Relaxed structures from a DFT study of these cases:
- N on O's site with added H near the interface of amorphous Al2O3 on bixbyite In2O3(001)
- N on O's site near the interface of amorphous Al2O3 on bixbyite In2O3(001)

They can include metastable forms and reference structures, such as a clean host or a free molecule. Learned potentials proposed many of the starting structures, and made any amorphous part.

A periodic cell (Al44In48NO137, charge +2, net moment 1 μB), relaxed in r2SCAN:
230
Lattice="10.1571 0 0 0 10.1571 0 0 0 26.5713" pbc="T T T"
O 6.523 4.051 0.103
O 1.984 4.538 0.26
O 3.902 9.475 0.336
In 2.705 7.771 0.926
In 0.103 4.981 1.045
In 0.235 9.831 1.038
In 7.899 2.707 1.093
In 7.618 7.764 1.122
In 5.314 0.578 1.227
In 2.723 2.8 1.207
In 5.364 5.441 1.237
O 9.343 1.248 2.074
O 1.222 6.443 2.126
O 6.334 9.107 2.12
O 4.226 4.041 2.206
O 4.03 6.8 2.325
O 1.745 9.174 2.39
O 3.69 1.351 2.523
O 8.774 4.143 2.464
O 6.816 6.344 2.511
O 9.097 8.663 2.453
O 6.535 1.751 2.606
O 1.408 3.637 2.673
In 7.859 0.135 3.283
In 2.681 5.257 3.277
In 10.005 2.682 3.642
In 0.515 7.776 3.614
In 5.552 7.764 3.637
In 4.949 2.689 3.719
In 2.694 0.165 3.946
In 7.832 5.236 4.026
O 4.046 8.745 4.721
O 1.378 1.711 4.812
O 6.479 3.687 4.798
O 9.157 6.817 4.792
O 6.84 9.206 4.828
O 8.774 1.276 4.85
O 3.69 4.159 4.879
O 1.769 6.365 4.869
O 9.244 4.044 5.247
O 6.377 6.457 5.228
O 1.284 9.121 5.186
O 4.134 1.357 5.251
In 5.28 9.99 6.138
In 0.189 0.507 6.176
In 2.718 2.724 6.163
In 7.815 2.704 6.183
In 5.265 4.901 6.175
In 0.204 5.598 6.185
In 2.713 7.799 6.161
In 7.829 7.802 6.157
O 4.147 6.441 7.135
O 6.378 1.371 7.165
O 1.301 4.06 7.184
O 9.252 9.136 7.18
O 6.832 4.136 7.528
O 3.702 9.214 7.486
O 1.754 1.313 7.566
O 9.152 1.739 7.622
O 4.057 3.666 7.641
O 8.805 6.39 7.572
O 1.408 6.839 7.648
O 6.507 8.774 7.569
In 7.807 0.183 8.365
In 2.731 5.242 8.355
In 5.003 7.766 8.594
In 0.534 2.712 8.713
In 5.61 2.712 8.717
In 10.03 7.815 8.732
In 2.768 0.231 9.025
In 7.804 5.258 9.031
O 9.126 3.671 9.818
O 6.505 6.827 9.817
O 6.842 1.29 9.924
O 4.046 1.792 9.936
O 3.767 6.343 9.876
O 1.422 8.832 9.878
O 8.772 9.222 9.939
O 1.738 4.173 9.961
O 4.312 9.222 10.117
O 6.411 4.059 10.272
O 1.285 1.407 10.394
O 9.324 6.502 10.402
In 3.023 7.894 11.029
In 0.092 4.846 11.203
In 5.247 0.579 11.279
In 7.793 2.706 11.253
In 2.7 2.773 11.332
In 5.332 5.567 11.257
In 7.748 7.829 11.275
In 0.113 10.022 11.265
O 4.174 4.048 12.213
O 6.283 9.156 12.227
O 9.218 1.416 12.375
O 6.399 1.835 12.637
O 8.718 4.143 12.605
O 6.827 6.408 12.607
O 4.088 6.841 12.594
N 1.865 8.688 12.597
O 1.344 4.05 12.732
O 9.098 8.836 12.691
O 3.486 1.286 12.811
O 1.4 7.393 12.84
In 7.649 0.189 13.437
In 2.863 5.391 13.495
In 4.851 2.693 13.872
In 10.003 2.866 13.892
In 5.48 7.78 13.932
In 7.717 5.248 14.149
In 10.108 7.8 14.234
In 2.467 0.127 14.335
O 3.649 4.069 14.848
O 6.894 9.036 14.896
O 4.086 9.059 14.952
O 1.003 1.602 15.074
O 6.647 3.579 15.105
O 8.559 6.923 15.093
O 8.587 1.174 15.206
O 5.702 1.252 15.223
O 5.864 6.082 15.208
O 9.288 4.243 15.296
O 0.889 9.227 15.293
O 2.288 6.309 15.378
Al 7.151 2.01 15.81
Al 4.698 0.116 16.108
Al 9.989 0.315 16.103
Al 7.783 8.181 16.083
O 3.232 1.11 16.259
Al 5.987 4.749 16.313
Al 3.053 4.825 16.358
O 1.515 3.898 16.465
Al 1.855 2.122 16.745
Al 10.112 4.746 16.754
Al 1.774 7.066 16.919
O 9.054 9.085 16.934
O 4.607 4.04 17.147
O 0.112 6.48 17.163
O 7.432 4.873 17.414
O 6.893 7.561 17.404
O 0.557 1.117 17.541
O 7.234 2.06 17.56
O 5.525 9.875 17.586
O 2.86 5.957 17.79
O 1.463 8.459 17.988
O 9.708 3.93 18.348
Al 9.839 8.163 18.355
O 2.416 2.784 18.475
Al 7.955 3.436 18.463
Al 7.525 6.309 18.45
Al 4.141 3.185 18.621
Al 6.456 0.802 18.73
Al 5.775 8.283 18.655
O 4.075 7.971 19.007
Al 0.728 0.737 19.291
O 4.961 1.774 19.381
Al 1.071 3.611 19.384
O 8.876 6.964 19.423
Al 2.545 8.707 19.394
Al 3.345 6.183 19.524
O 6.167 6.591 19.472
O 6.779 9.402 19.615
O 9.727 9.545 19.592
O 6.884 3.908 19.742
O 4.277 4.529 19.728
O 2.415 0.265 19.763
O 7.688 1.45 20.003
O 0.286 2.213 20.194
O 1.865 4.871 20.312
O 2.044 7.313 20.322
Al 5.934 5.3 20.654
Al 8.216 9.842 20.664
Al 3.927 0.998 20.795
Al 6.502 2.557 20.946
O 4.263 6.263 21.25
Al 8.567 6.784 21.265
O 3.105 2.463 21.539
Al 3.706 4.21 21.493
Al 9.3 2.278 21.62
O 5.547 1.213 21.738
Al 1.647 6.165 21.69
O 5.46 3.934 21.84
O 7.32 5.669 21.75
O 7.9 8.373 21.793
O 3.724 9.494 21.768
O 9.169 0.538 22.009
O 10.039 6.111 22.021
O 7.781 2.949 22.108
Al 3.991 7.728 22.231
O 0.171 3.397 22.549
O 2.519 4.669 22.754
O 1.485 0.969 22.938
Al 1.843 2.845 22.854
O 2.399 7.357 22.88
Al 6.951 4.221 23.116
Al 2.928 0 23.208
Al 0.004 0.067 23.398
Al 9.946 4.96 23.431
Al 6.959 8.288 23.351
Al 5.742 1.177 23.488
O 5.232 7.747 23.499
O 0.116 8.566 23.948
O 6.918 10.017 23.98
O 4.114 0.923 24.115
O 6.186 2.721 24.169
O 8.432 4.65 24.196
O 6.13 5.394 24.171
O 7.964 7.358 24.433
O 1.702 3.125 24.628
O 0.861 5.871 24.571
Al 1.762 7.713 24.557
O 2.499 9.36 24.665
O 9.507 1.056 24.776
Al 4.847 6.369 24.896
Al 2.352 4.865 25.134
O 4.135 4.596 25.328
Al 7.492 5.782 25.28
Al 7.943 0.355 25.371
O 3.153 6.822 25.445
Al 9.459 7.764 25.387
Al 0.489 2.241 25.576
Al 5.296 3.28 25.576
Al 3.249 0.479 25.749
O 6.04 6.752 26.288
O 0.891 8.068 26.32
O 8.628 9.148 26.298
O 4.248 2.014 26.424
O 1.613 1.165 26.535
O 6.967 1.183 26.512
O 8.807 6.34 26.544
O 9.62 3.232 26.55

A periodic cell (Al44In48NO137, charge +3, net moment 2 μB), relaxed in r2SCAN:
230
Lattice="10.1571 0 0 0 10.1571 0 0 0 26.5713" pbc="T T T"
O 6.527 4.047 0.104
O 1.992 4.55 0.28
O 3.895 9.478 0.332
In 2.695 7.78 0.927
In 0.093 4.978 1.047
In 0.225 9.844 1.037
In 7.895 2.704 1.09
In 7.606 7.763 1.112
In 5.308 0.579 1.22
In 2.715 2.793 1.206
In 5.347 5.434 1.217
O 9.322 1.246 2.081
O 1.197 6.445 2.124
O 6.315 9.102 2.118
O 4.212 4.04 2.207
O 4.008 6.794 2.314
O 9.072 8.667 2.448
O 1.718 9.169 2.394
O 3.668 1.339 2.52
O 8.754 4.142 2.462
O 6.79 6.345 2.5
O 6.517 1.746 2.606
O 1.386 3.626 2.67
In 7.827 0.123 3.285
In 2.654 5.25 3.263
In 9.975 2.677 3.638
In 0.469 7.767 3.606
In 5.51 7.76 3.62
In 4.916 2.676 3.713
In 2.647 0.161 3.94
In 7.781 5.225 4.011
O 3.991 8.723 4.73
O 1.326 1.692 4.809
O 6.428 3.685 4.794
O 9.094 6.818 4.79
O 6.788 9.196 4.837
O 8.731 1.258 4.862
O 3.642 4.144 4.878
O 1.718 6.35 4.857
O 4.078 1.338 5.246
O 9.189 4.028 5.241
O 6.306 6.443 5.217
O 1.225 9.106 5.195
In 5.202 9.957 6.128
In 0.132 0.488 6.183
In 2.667 2.704 6.151
In 7.755 2.689 6.163
In 5.198 4.899 6.173
In 0.143 5.594 6.15
In 2.648 7.776 6.151
In 7.735 7.774 6.161
O 6.292 1.357 7.132
O 1.249 4.066 7.15
O 4.069 6.431 7.158
O 9.16 9.12 7.211
O 6.764 4.099 7.516
O 3.613 9.202 7.522
O 1.681 1.3 7.556
O 9.073 1.72 7.648
O 3.983 3.655 7.643
O 8.718 6.351 7.55
O 1.328 6.828 7.64
O 6.378 8.738 7.593
In 7.675 0.164 8.3
In 2.657 5.232 8.353
In 5.528 2.688 8.692
In 0.462 2.778 8.659
In 9.925 7.743 8.712
In 4.815 7.783 8.661
In 2.661 0.177 9.033
In 7.736 5.207 9.015
O 6.338 6.77 9.753
O 6.764 1.261 9.901
O 3.979 1.718 9.902
O 9.087 3.68 9.855
O 3.586 6.36 9.92
O 1.231 8.823 9.912
O 8.569 9.147 9.943
O 1.677 4.184 9.967
O 6.311 4.052 10.25
O 1.216 1.457 10.275
O 4.025 9.12 10.322
O 9.153 6.466 10.378
In 10.001 0.11 10.883
In 5.163 0.508 11.249
In 7.699 2.734 11.214
In 5.185 5.574 11.204
In 2.619 7.729 11.188
In 7.569 7.714 11.158
In 2.657 2.709 11.284
In 0.104 4.888 11.298
O 4.113 4.025 12.153
O 6.389 9.156 12.194
O 9.013 1.252 12.349
O 1.21 6.444 12.493
O 6.293 1.868 12.56
O 8.696 4.066 12.608
O 6.729 6.362 12.563
O 3.974 6.888 12.64
N 1.532 9.266 12.611
O 1.318 3.642 12.708
O 0.297 9.015 12.683
O 3.551 1.285 12.825
In 2.756 5.224 13.348
In 7.411 0.314 13.537
In 4.865 2.732 13.854
In 9.953 2.731 13.882
In 5.465 7.71 13.929
In 7.799 5.285 14.099
In 2.566 0.189 14.386
In 0.592 7.283 14.385
O 8.772 7.078 14.69
O 3.771 4.219 14.803
O 6.934 8.962 14.856
O 4.162 9.077 14.934
O 5.848 1.214 15.136
O 1.042 1.533 15.098
O 6.694 3.581 15.082
O 8.655 1.193 15.178
O 9.353 4.24 15.239
O 6.07 6.121 15.24
O 1.034 9.114 15.261
O 2.268 6.382 15.367
Al 7.237 2.05 15.82
Al 7.971 8.108 15.935
Al 4.813 0.118 16.073
Al 10.117 0.238 16.054
O 3.375 1.191 16.217
Al 6.083 4.748 16.311
Al 3.121 4.818 16.343
O 1.598 3.872 16.388
Al 0.011 4.67 16.718
Al 1.923 2.104 16.753
O 9.151 9.073 16.871
O 0.121 6.419 17.02
Al 1.781 7.039 17.006
O 4.674 4.04 17.119
O 7.091 7.575 17.337
O 7.535 4.846 17.398
O 0.654 1.06 17.528
O 5.615 9.872 17.547
O 7.282 2.063 17.555
O 2.911 5.931 17.77
O 1.454 8.413 18.056
O 9.785 3.887 18.317
O 2.468 2.797 18.45
Al 7.641 6.306 18.405
Al 9.821 8.271 18.391
Al 8.022 3.412 18.482
Al 4.201 3.185 18.604
Al 5.873 8.268 18.58
Al 6.502 0.799 18.724
O 4.143 7.974 18.92
Al 0.787 0.751 19.298
O 4.999 1.761 19.35
Al 1.132 3.611 19.39
O 6.235 6.573 19.37
O 8.961 6.987 19.409
Al 2.627 8.709 19.396
Al 3.429 6.187 19.517
O 6.837 9.394 19.587
O 9.742 9.606 19.602
O 2.471 0.268 19.742
O 6.936 3.915 19.729
O 4.327 4.528 19.711
O 7.721 1.466 19.986
O 0.339 2.223 20.197
O 1.906 4.896 20.278
O 2.165 7.319 20.339
Al 6.001 5.328 20.625
Al 8.235 9.874 20.681
Al 3.984 1.002 20.787
Al 6.561 2.576 20.947
O 4.372 6.292 21.213
Al 8.627 6.812 21.264
O 3.157 2.465 21.524
Al 3.778 4.199 21.482
Al 9.364 2.297 21.642
O 5.601 1.225 21.723
O 7.375 5.697 21.718
Al 1.706 6.158 21.686
O 3.767 9.504 21.75
O 5.525 3.948 21.82
O 7.937 8.394 21.785
O 9.202 0.559 22.013
O 10.095 6.129 22.01
O 7.839 2.969 22.103
Al 4.038 7.734 22.215
O 0.229 3.425 22.546
O 2.583 4.677 22.713
O 1.517 0.987 22.927
Al 1.898 2.865 22.858
O 2.453 7.354 22.874
Al 6.986 4.23 23.114
Al 2.958 0.006 23.191
Al 6.987 8.303 23.345
Al 0.039 0.077 23.402
Al 9.981 4.981 23.428
Al 5.769 1.186 23.482
O 5.263 7.764 23.495
O 0.143 8.571 23.936
O 6.946 10.03 23.968
O 4.139 0.932 24.099
O 6.207 2.735 24.157
O 8.463 4.669 24.185
O 6.155 5.409 24.153
O 7.991 7.371 24.423
Al 1.789 7.717 24.544
O 1.736 3.149 24.63
O 0.902 5.879 24.56
O 2.518 9.368 24.645
O 9.529 1.069 24.769
Al 4.871 6.381 24.887
Al 2.38 4.89 25.169
O 4.163 4.608 25.341
Al 7.514 5.799 25.269
Al 7.961 0.368 25.366
O 3.172 6.824 25.445
Al 9.478 7.781 25.386
Al 0.507 2.259 25.569
Al 5.311 3.273 25.574
Al 3.256 0.484 25.739
O 6.059 6.755 26.281
O 0.907 8.083 26.31
O 8.64 9.16 26.294
O 4.251 2.014 26.417
O 1.619 1.172 26.527
O 6.967 1.186 26.501
O 9.626 3.233 26.549
O 8.82 6.351 26.537

A periodic cell (Al44In48NO137, charge +3, net moment 2 μB), relaxed in r2SCAN:
230
Lattice="10.1571 0 0 0 10.1571 0 0 0 26.5713" pbc="T T T"
O 6.542 4.052 0.087
O 1.994 4.543 0.274
O 3.902 9.473 0.328
In 2.702 7.775 0.911
In 0.1 4.982 1.033
In 0.235 9.838 1.018
In 7.909 2.705 1.078
In 7.612 7.763 1.095
In 5.316 0.58 1.211
In 2.723 2.79 1.196
In 5.355 5.434 1.21
O 9.348 1.251 2.064
O 1.213 6.439 2.12
O 6.329 9.106 2.098
O 4.22 4.04 2.196
O 4.017 6.796 2.304
O 8.775 4.142 2.45
O 9.087 8.669 2.426
O 1.734 9.179 2.385
O 3.679 1.343 2.52
O 6.801 6.347 2.482
O 6.527 1.753 2.595
O 1.416 3.612 2.682
In 7.85 0.131 3.255
In 2.668 5.253 3.26
In 9.995 2.685 3.638
In 0.496 7.786 3.586
In 5.528 7.768 3.6
In 4.928 2.685 3.702
In 2.67 0.169 3.94
In 7.808 5.242 3.989
O 4.023 8.741 4.71
O 8.754 1.274 4.824
O 6.443 3.704 4.768
O 9.119 6.838 4.75
O 6.817 9.21 4.808
O 1.354 1.714 4.873
O 3.668 4.161 4.876
O 1.745 6.373 4.855
O 9.21 4.051 5.23
O 6.335 6.461 5.195
O 1.263 9.128 5.187
O 4.097 1.353 5.255
In 7.755 2.706 6.122
In 0.155 5.641 6.131
In 2.69 7.792 6.138
In 7.771 7.795 6.132
In 5.257 9.974 6.107
In 0.145 0.498 6.167
In 2.712 2.726 6.168
In 5.236 4.92 6.155
O 6.324 1.375 7.134
O 1.287 4.122 7.107
O 4.115 6.446 7.15
O 9.2 9.14 7.157
O 6.797 4.141 7.51
O 8.759 6.386 7.516
O 3.682 9.2 7.48
O 9.078 1.755 7.563
O 4.012 3.667 7.646
O 6.436 8.758 7.566
O 1.659 1.346 7.747
O 1.38 6.886 7.675
In 7.743 0.182 8.302
In 2.7 5.262 8.334
In 0.38 2.878 8.542
In 4.928 7.76 8.647
In 5.585 2.731 8.686
In 9.955 7.814 8.707
In 2.797 0.142 8.999
In 7.763 5.273 9.017
O 9.11 3.699 9.849
O 6.434 6.832 9.823
O 6.828 1.325 9.877
O 3.986 1.731 9.924
O 1.674 4.069 9.895
O 3.657 6.306 9.93
O 8.655 9.202 9.88
O 1.33 8.971 10.011
O 6.34 4.078 10.268
O 9.219 6.469 10.294
O 4.143 9.111 10.252
In 5.352 0.48 11.165
In 2.826 2.95 11.237
In 2.725 7.748 11.152
In 10.057 10.021 11.225
In 7.746 2.775 11.262
In 0.143 4.94 11.268
In 5.285 5.637 11.262
In 7.749 7.758 11.277
O 1.747 1.024 11.812
O 6.349 9.132 12.221
O 9.136 1.411 12.322
O 4.22 4.089 12.28
O 1.255 6.596 12.295
N 2.625 0.427 12.616
O 6.371 1.827 12.618
O 8.765 4.156 12.614
O 6.786 6.378 12.626
O 9.193 8.737 12.639
O 3.744 1.174 12.69
O 1.415 3.799 12.698
O 4.01 6.942 12.668
In 7.678 0.139 13.445
In 2.714 5.41 13.487
In 10.05 2.797 13.866
In 5.011 2.866 13.905
In 0.251 7.52 13.956
In 5.509 7.742 13.959
In 7.806 5.272 14.159
In 2.402 10.096 14.776
O 3.707 4.235 14.864
O 6.918 9.012 14.918
O 8.73 6.949 14.958
O 6.703 3.596 15.118
O 1.883 6.619 15.113
O 4.136 9.028 15.052
O 0.621 9.216 15.068
O 8.592 1.173 15.178
O 5.7 1.304 15.221
O 1.027 1.579 15.169
O 9.329 4.165 15.295
O 5.978 6.088 15.258
Al 7.186 2.012 15.815
Al 7.92 8.117 16.013
Al 4.798 0.12 16.136
Al 9.928 0.289 16.113
O 3.274 1.072 16.382
O 1.556 3.885 16.445
Al 6.085 4.759 16.362
Al 3.171 4.608 16.487
Al 1.838 2.087 16.803
Al 10.107 4.681 16.768
Al 1.694 6.996 16.84
O 9.076 9.074 16.977
O 4.722 3.92 17.161
O 0.079 6.392 17.245
O 7.536 4.823 17.432
O 7.022 7.521 17.367
O 0.562 1.06 17.572
O 7.284 2.018 17.557
O 2.933 5.961 17.61
O 5.624 9.845 17.582
O 1.486 8.426 17.887
O 9.759 3.835 18.353
Al 7.628 6.282 18.442
Al 9.864 8.144 18.377
O 2.47 2.795 18.453
Al 8.005 3.362 18.5
Al 5.862 8.237 18.608
Al 6.528 0.756 18.739
Al 4.216 3.111 18.659
O 4.134 7.93 18.911
Al 0.758 0.692 19.326
Al 2.601 8.684 19.28
O 5.01 1.703 19.382
Al 1.107 3.574 19.403
O 6.217 6.542 19.407
Al 3.393 6.176 19.453
O 8.922 6.954 19.46
O 6.837 9.357 19.617
O 9.78 9.501 19.626
O 2.465 0.227 19.713
O 6.894 3.863 19.729
O 4.302 4.518 19.684
O 7.741 1.434 19.993
O 0.346 2.175 20.219
O 1.895 4.886 20.237
O 2.09 7.306 20.233
Al 5.976 5.287 20.629
Al 8.257 9.806 20.683
Al 3.972 0.958 20.797
Al 6.54 2.534 20.955
O 4.304 6.266 21.196
Al 8.602 6.774 21.282
O 3.14 2.448 21.498
Al 3.746 4.2 21.463
Al 9.34 2.259 21.637
Al 1.681 6.163 21.631
O 5.588 1.195 21.74
O 7.352 5.65 21.729
O 5.489 3.924 21.816
O 7.927 8.356 21.808
O 3.761 9.487 21.758
O 9.198 0.52 22.015
O 10.084 6.1 22.005
O 7.818 2.937 22.104
Al 4.024 7.716 22.203
O 0.208 3.392 22.538
O 2.544 4.664 22.689
Al 1.883 2.847 22.84
O 2.42 7.354 22.828
O 1.516 0.968 22.927
Al 6.983 4.214 23.106
Al 2.953 10.143 23.195
Al 0.04 0.056 23.401
Al 9.987 4.955 23.421
Al 6.976 8.281 23.356
Al 5.762 1.166 23.492
O 5.251 7.733 23.483
O 0.138 8.55 23.934
O 6.934 10.008 23.979
O 4.129 0.918 24.105
O 6.206 2.716 24.156
O 8.464 4.65 24.177
O 6.152 5.383 24.155
O 7.983 7.346 24.428
Al 1.779 7.696 24.521
O 1.73 3.144 24.615
O 0.892 5.871 24.56
O 2.516 9.344 24.646
O 9.531 1.054 24.765
Al 4.869 6.362 24.877
Al 2.376 4.881 25.159
O 4.157 4.593 25.332
Al 7.512 5.768 25.271
Al 7.963 0.356 25.362
O 3.166 6.807 25.416
Al 9.477 7.757 25.379
Al 0.509 2.251 25.556
Al 5.316 3.272 25.566
Al 3.256 0.472 25.735
O 6.051 6.749 26.27
O 0.906 8.068 26.309
O 8.643 9.145 26.281
O 4.26 2.009 26.415
O 1.627 1.167 26.513
O 6.98 1.181 26.5
O 9.635 3.232 26.536
O 8.821 6.335 26.535

A periodic cell (Al44In48NO137, charge +2, net moment 1 μB), relaxed in r2SCAN:
230
Lattice="10.1571 0 0 0 10.1571 0 0 0 26.5713" pbc="T T T"
O 6.532 4.068 0.083
O 1.991 4.541 0.265
O 3.906 9.483 0.326
In 2.703 7.784 0.923
In 0.235 9.844 1.034
In 7.904 2.717 1.084
In 0.108 4.985 1.055
In 7.62 7.773 1.119
In 5.316 0.59 1.22
In 2.728 2.804 1.21
In 5.368 5.452 1.237
O 9.341 1.26 2.06
O 1.222 6.457 2.122
O 6.333 9.118 2.114
O 4.228 4.051 2.201
O 4.028 6.814 2.32
O 9.096 8.679 2.444
O 1.746 9.188 2.383
O 3.692 1.359 2.517
O 8.765 4.155 2.454
O 6.812 6.361 2.504
O 6.534 1.766 2.596
O 1.401 3.655 2.662
In 7.853 0.145 3.282
In 2.677 5.271 3.28
In 9.999 2.698 3.637
In 0.508 7.79 3.612
In 5.542 7.785 3.637
In 4.947 2.7 3.721
In 2.69 0.179 3.946
In 7.823 5.255 4.021
O 4.036 8.759 4.736
O 8.767 1.293 4.834
O 1.375 1.728 4.788
O 6.465 3.712 4.793
O 9.136 6.844 4.778
O 6.824 9.223 4.834
O 3.683 4.172 4.874
O 1.76 6.385 4.867
O 4.13 1.367 5.248
O 9.232 4.064 5.233
O 6.354 6.474 5.217
O 1.277 9.137 5.177
In 0.184 0.526 6.164
In 2.71 2.733 6.163
In 7.798 2.724 6.167
In 5.246 4.932 6.181
In 0.18 5.631 6.176
In 2.698 7.822 6.171
In 7.793 7.814 6.168
In 5.262 9.999 6.162
O 6.369 1.389 7.153
O 1.293 4.096 7.154
O 4.134 6.478 7.157
O 9.235 9.152 7.164
O 1.741 1.319 7.528
O 6.822 4.16 7.526
O 8.772 6.405 7.541
O 3.679 9.232 7.529
O 9.129 1.766 7.587
O 4.039 3.697 7.636
O 1.379 6.883 7.648
O 6.462 8.788 7.603
In 7.81 0.197 8.345
In 2.714 5.286 8.343
In 5.606 2.743 8.694
In 0.48 2.774 8.662
In 4.93 7.802 8.682
In 9.986 7.832 8.739
In 2.703 0.214 9.044
In 7.787 5.284 9.044
O 9.118 3.709 9.848
O 6.461 6.857 9.834
O 6.862 1.324 9.895
O 4.068 1.759 9.875
O 1.703 4.249 9.92
O 3.706 6.355 9.926
O 8.778 9.276 9.936
O 1.372 8.808 9.968
O 1.231 1.471 10.226
O 6.365 4.086 10.285
O 9.222 6.483 10.312
O 4.13 9.146 10.271
In 5.317 0.499 11.146
In 2.669 2.816 11.154
In 2.749 7.768 11.18
In 7.771 2.754 11.257
In 0.133 4.936 11.261
In 5.284 5.62 11.256
In 7.804 7.817 11.26
In 0.168 10.122 11.266
O 4.135 4.008 12.206
O 6.366 9.15 12.195
O 1.261 6.574 12.311
O 3.201 1.052 12.444
O 9.141 1.413 12.377
N 2.237 0.08 12.591
O 6.3 1.803 12.592
O 8.736 4.157 12.615
O 6.796 6.408 12.607
O 9.289 8.784 12.641
O 1.357 3.731 12.686
O 4.014 6.895 12.667
In 7.731 0.104 13.407
In 2.692 5.334 13.411
In 10.013 2.778 13.886
In 4.972 2.854 13.856
In 5.509 7.739 13.939
In 0.273 7.522 13.958
In 7.787 5.277 14.143
In 2.393 10.049 14.696
O 3.692 4.217 14.826
O 8.731 6.952 14.94
O 6.928 9.004 14.888
O 6.673 3.564 15.09
O 1.879 6.495 15.123
O 4.139 8.968 15.076
O 8.559 1.125 15.198
O 5.637 1.29 15.201
O 0.967 1.514 15.175
O 5.97 6.067 15.229
O 9.296 4.161 15.297
O 0.696 9.072 15.272
Al 7.139 1.972 15.792
Al 7.907 8.109 16.003
Al 4.753 0.097 16.128
Al 9.928 0.25 16.131
Al 6.047 4.731 16.326
O 3.228 1.032 16.352
O 1.536 3.855 16.428
Al 3.112 4.665 16.42
Al 10.101 4.684 16.748
Al 1.811 2.056 16.784
Al 1.646 7.038 16.808
O 9.02 9.074 17.011
O 4.66 3.945 17.133
O 0.044 6.396 17.231
O 6.98 7.513 17.345
O 7.486 4.819 17.413
O 7.236 2.021 17.542
O 0.536 1.05 17.588
O 2.877 5.979 17.602
O 5.594 9.847 17.576
O 1.446 8.416 17.933
O 9.728 3.838 18.334
Al 7.595 6.279 18.419
Al 9.829 8.147 18.389
O 2.432 2.769 18.451
Al 7.971 3.37 18.467
Al 4.171 3.118 18.627
Al 5.833 8.236 18.595
Al 6.497 0.758 18.73
O 4.108 7.927 18.911
Al 0.736 0.69 19.332
Al 2.578 8.68 19.297
O 4.98 1.717 19.373
Al 1.076 3.57 19.38
Al 3.348 6.167 19.434
O 6.198 6.546 19.402
O 8.887 6.949 19.454
O 6.807 9.356 19.611
O 9.753 9.501 19.646
O 2.443 0.225 19.729
O 6.881 3.869 19.721
O 4.272 4.516 19.669
O 7.71 1.429 19.99
O 0.319 2.179 20.218
O 1.858 4.89 20.214
O 2.082 7.306 20.26
Al 5.953 5.291 20.618
Al 8.226 9.811 20.681
Al 3.95 0.963 20.79
Al 6.518 2.539 20.942
O 4.287 6.256 21.195
Al 8.577 6.774 21.274
O 3.122 2.45 21.499
Al 3.728 4.203 21.451
Al 9.316 2.264 21.633
Al 1.663 6.158 21.635
O 5.569 1.2 21.735
O 7.328 5.652 21.727
O 5.469 3.925 21.806
O 7.903 8.357 21.808
O 3.748 9.486 21.76
O 9.17 0.527 22.021
O 10.061 6.103 22.004
O 7.795 2.943 22.096
Al 4.005 7.71 22.198
O 0.183 3.392 22.541
O 2.513 4.666 22.665
Al 1.862 2.848 22.831
O 2.407 7.35 22.841
O 1.5 0.966 22.922
Al 6.966 4.224 23.1
Al 2.942 10.145 23.196
Al 0.022 0.062 23.401
Al 9.971 4.958 23.422
Al 6.959 8.284 23.36
Al 5.75 1.174 23.488
O 5.234 7.735 23.481
O 0.124 8.557 23.938
O 6.921 10.014 23.983
O 4.118 0.924 24.103
O 6.192 2.725 24.152
O 8.448 4.656 24.177
O 6.143 5.393 24.157
O 7.969 7.355 24.435
Al 1.77 7.703 24.532
O 1.716 3.145 24.605
O 0.883 5.87 24.556
O 2.506 9.353 24.651
O 9.521 1.061 24.769
Al 4.854 6.365 24.881
Al 2.36 4.88 25.154
O 4.139 4.595 25.296
Al 7.499 5.773 25.28
Al 7.953 0.363 25.367
O 3.157 6.816 25.429
Al 9.464 7.767 25.387
Al 0.502 2.257 25.563
Al 5.304 3.285 25.562
Al 3.251 0.483 25.738
O 6.039 6.753 26.276
O 0.897 8.073 26.31
O 8.634 9.154 26.29
O 4.254 2.022 26.412
O 1.623 1.176 26.517
O 6.971 1.196 26.498
O 9.629 3.244 26.537
O 8.813 6.343 26.542
